Relaxed structures: Pn-3m Ag2O(110) on I41/amd ScVO4(101)

2 cells of Ag2O(110) on 2 of ScVO4(101), with [1-10] along [010]; the film is strained by +1.3% and −3.5% in the plane and +2.2% along its normal. The learned potential PET-MAD placed the film on the substrate, for up to three pairs of terminations. DFT then relaxed up to 6 Å on each side of the interface, with the rest of the substrate held and the rest of the film rigid, and the same atoms of each slab alone.

The interface (56 Ag, 92 O, 16 Sc and 16 V atoms), relaxed in r2SCAN+rVV10:
180
Lattice="-4.0377 5.4402 0 -7.3299 -5.4402 0 0 0 53.76" pbc="T T F"
O -7.446 -3.023 6.758
O -9.096 -0.81 6.761
O -3.412 -0.81 6.761
O -5.799 2.417 6.758
Sc -6.025 -4.469 7.003
Sc -4.379 0.971 7.003
O -6.094 -0.301 7.273
O -0.411 -0.301 7.273
V -8.761 -2.283 7.526
V -3.078 -2.283 7.526
O -8.496 2.129 7.456
O -2.812 2.129 7.456
V -5.992 -0.227 8.918
V -0.309 -0.227 8.918
O -6.231 -4.625 9.009
O -4.585 0.815 9.009
O -8.622 -2.18 9.258
O -2.938 -2.18 9.258
O -5.814 -1.741 9.671
O -7.388 0.384 9.672
O -1.704 0.384 9.672
O -4.168 3.7 9.671
Sc -4.721 -3.502 9.983
Sc -3.075 1.938 9.983
Sc -7.65 -1.459 11.085
Sc -1.967 -1.459 11.085
O -6.631 -3.28 11.456
O -9.098 0.042 11.456
O -3.414 0.042 11.456
O -4.985 2.161 11.456
O -3.779 -2.805 11.686
O -2.133 2.635 11.686
V -6.429 -4.772 12.239
O -6.151 -0.347 12.173
O -0.468 -0.347 12.173
V -4.783 0.668 12.239
V -9.271 -2.663 13.374
V -3.587 -2.663 13.374
O -7.903 -1.647 13.44
O -2.219 -1.647 13.44
O -6.237 -4.629 13.927
O -4.591 0.811 13.927
O -4.955 -2.048 14.185
O -7.433 1.29 14.185
O -1.75 1.29 14.185
O -3.309 3.392 14.185
Sc -6.429 -0.553 14.509
Sc -0.746 -0.553 14.509
Sc -5.234 -3.884 15.644
Sc -3.587 1.556 15.644
O -6.707 -2.389 15.968
O -8.267 -0.288 15.968
O -2.583 -0.288 15.968
O -5.061 3.051 15.968
O -7.071 -5.248 16.227
O -5.425 0.192 16.227
O -3.76 -2.79 16.714
O -2.114 2.65 16.714
V -8.075 -1.775 16.779
V -2.392 -1.775 16.779
V -6.88 -5.106 17.915
V -5.234 0.334 17.915
O -5.511 -4.091 17.98
O -3.865 1.35 17.98
O -7.881 -1.626 18.461
O -6.261 3.787 18.476
O -5.031 -1.155 18.7
O -6.601 0.95 18.723
O -0.933 0.944 18.699
O -3.417 4.272 18.703
Sc -4.015 -2.978 19.103
Sc -2.412 2.43 19.056
Sc -6.862 -0.865 20.144
Sc -1.227 -0.908 20.138
O -5.878 -2.73 20.441
O -8.327 0.641 20.516
O -2.613 0.646 20.587
O -4.223 2.729 20.59
O -8.755 -2.206 20.745
O -2.969 -2.147 20.862
V -5.718 -4.221 21.247
O -11.117 0.175 21.182
O -5.349 0.175 21.172
V -4.021 1.222 21.386
V -8.525 -2.086 22.407
O -7.114 -1.143 22.422
V -6.877 3.305 22.587
O -5.626 -4.05 22.92
O -5.514 4.28 22.925
O -3.958 1.269 23.079
O -8.302 -3.584 23.152
O -9.819 -1.29 23.236
O -6.675 1.718 23.154
O -4.234 -1.489 23.321
Sc -7.293 -5.335 23.436
Sc -5.702 -0.07 23.449
Ag -8.565 1.815 24.725
Ag -2.739 2.705 24.762
O -6.622 -0.69 25.224
O -6.904 -4.974 25.42
Ag -7.005 -2.797 25.7
O -6.943 2.882 25.698
Ag -3.018 -0.57 26.069
Ag -8.827 -0.535 26.169
Ag -5.105 2.209 26.203
O -3.209 1.426 26.326
Ag -5.893 -0.408 27.183
Ag -4.272 5.11 27.233
Ag -7.851 2.319 27.41
Ag -2.132 2.382 27.717
O -5.035 0.159 29.049
Ag -6.657 -2.95 29.125
Ag -3.026 -0.45 29.14
Ag -8.74 -0.248 29.11
O -8.816 1.764 29.091
O -5.054 4.366 29.054
Ag -5.039 2.263 29.179
O -8.534 -2.237 29.314
Ag -5.894 -0.412 30.829
Ag -7.899 2.313 30.824
Ag -2.229 2.308 30.829
Ag -4.234 5.033 30.824
Ag -6.711 -3.129 32.538
O -6.799 -1.083 32.54
Ag -8.733 -0.407 32.535
Ag -3.046 -0.409 32.538
O -10.668 0.266 32.537
O -3.134 1.637 32.54
Ag -5.068 2.313 32.535
O -7.003 2.986 32.537
Ag -5.88 -0.407 34.241
Ag -7.913 2.308 34.245
Ag -2.215 2.313 34.241
Ag -4.247 5.028 34.245
Ag -6.714 -3.127 35.952
O -8.649 -2.454 35.954
Ag -8.729 -0.409 35.955
Ag -3.049 -0.407 35.952
O -4.984 0.266 35.954
O -8.818 1.637 35.956
Ag -5.064 2.311 35.955
O -5.153 4.357 35.956
Ag -5.894 -0.412 37.662
Ag -7.899 2.313 37.657
Ag -2.229 2.308 37.662
Ag -4.234 5.033 37.657
Ag -6.711 -3.129 39.371
O -6.799 -1.083 39.373
Ag -8.733 -0.407 39.369
Ag -3.046 -0.409 39.371
O -10.668 0.266 39.371
O -3.134 1.637 39.373
Ag -5.068 2.313 39.369
O -7.003 2.986 39.371
Ag -5.88 -0.407 41.074
Ag -7.913 2.308 41.079
Ag -2.215 2.313 41.074
Ag -4.247 5.028 41.079
Ag -6.696 -3.1 42.797
O -8.659 -2.446 42.792
Ag -8.717 -0.379 42.797
Ag -3.031 -0.379 42.797
O -4.994 0.274 42.792
O -8.773 1.686 42.829
Ag -5.052 2.341 42.797
O -5.108 4.406 42.829
Ag -7.67 2.493 44.422
Ag -4.005 5.213 44.422
Ag -5.992 -0.473 44.456
Ag -2.327 2.248 44.456
Ag -7.09 -3.161 45.967
Ag -8.881 -0.739 45.984
Ag -3.425 -0.441 45.967
Ag -5.216 1.981 45.984
O -6.885 -1.136 46.15
O -3.22 1.584 46.15
O -10.681 0.266 46.433
O -7.016 2.986 46.433
Ag -8.704 1.743 46.95
Ag -5.039 4.463 46.95

The strained slab of Pn-3m Ag2O(110) alone (56 Ag and 28 O atoms), relaxed in r2SCAN+rVV10:
84
Lattice="-4.0377 5.4402 0 -7.3299 -5.4402 0 0 0 35.84" pbc="T T F"
Ag -4.858 -1.742 7.128
Ag -3.214 3.699 7.122
O -6.841 -0.953 7.388
O -10.722 0.385 7.379
O -3.03 1.576 7.384
O -6.91 2.914 7.382
Ag -7.217 -3.034 7.695
Ag -2.501 -0.446 7.684
Ag -8.623 0.141 7.685
Ag -5.131 1.815 7.702
Ag -6.119 -0.407 9.281
Ag -2.297 2.107 9.277
Ag -7.637 2.356 9.273
Ag -4.132 5.289 9.271
Ag -6.702 -3.067 10.909
O -8.682 -2.446 10.909
Ag -8.759 -0.375 10.911
Ag -3.028 -0.436 10.91
O -4.988 0.236 10.909
O -8.78 1.699 10.888
Ag -5.009 2.311 10.906
O -5.087 4.382 10.888
Ag -5.89 -0.406 12.629
Ag -7.895 2.319 12.624
Ag -2.225 2.314 12.629
Ag -4.23 5.039 12.624
Ag -6.706 -3.123 14.339
O -6.795 -1.077 14.34
Ag -8.729 -0.4 14.336
Ag -3.042 -0.402 14.339
O -10.664 0.272 14.338
O -3.13 1.643 14.34
Ag -5.064 2.32 14.336
O -6.999 2.992 14.338
Ag -5.876 -0.401 16.041
Ag -7.908 2.314 16.046
Ag -2.211 2.319 16.041
Ag -4.243 5.034 16.046
Ag -6.71 -3.12 17.753
O -8.645 -2.448 17.755
Ag -8.725 -0.402 17.755
Ag -3.045 -0.4 17.753
O -4.98 0.272 17.755
O -8.814 1.643 17.757
Ag -5.06 2.318 17.755
O -5.149 4.363 17.757
Ag -5.89 -0.406 19.462
Ag -7.895 2.319 19.458
Ag -2.225 2.314 19.462
Ag -4.23 5.039 19.458
Ag -6.706 -3.123 21.172
O -6.795 -1.077 21.174
Ag -8.729 -0.4 21.169
Ag -3.042 -0.402 21.172
O -10.664 0.272 21.171
O -3.13 1.643 21.174
Ag -5.064 2.32 21.169
O -6.999 2.992 21.171
Ag -5.876 -0.401 22.874
Ag -7.908 2.314 22.879
Ag -2.211 2.319 22.874
Ag -4.243 5.034 22.879
Ag -6.692 -3.093 24.598
O -8.655 -2.44 24.593
Ag -8.713 -0.373 24.598
Ag -3.027 -0.373 24.598
O -4.99 0.28 24.593
O -8.768 1.692 24.63
Ag -5.048 2.347 24.598
O -5.104 4.412 24.63
Ag -7.666 2.5 26.222
Ag -4.001 5.22 26.222
Ag -5.988 -0.466 26.257
Ag -2.323 2.254 26.257
Ag -7.086 -3.155 27.767
Ag -8.877 -0.733 27.784
Ag -3.421 -0.435 27.767
Ag -5.212 1.987 27.784
O -6.881 -1.13 27.951
O -3.216 1.59 27.951
O -10.677 0.272 28.233
O -7.012 2.993 28.233
Ag -8.7 1.749 28.75
Ag -5.035 4.469 28.75
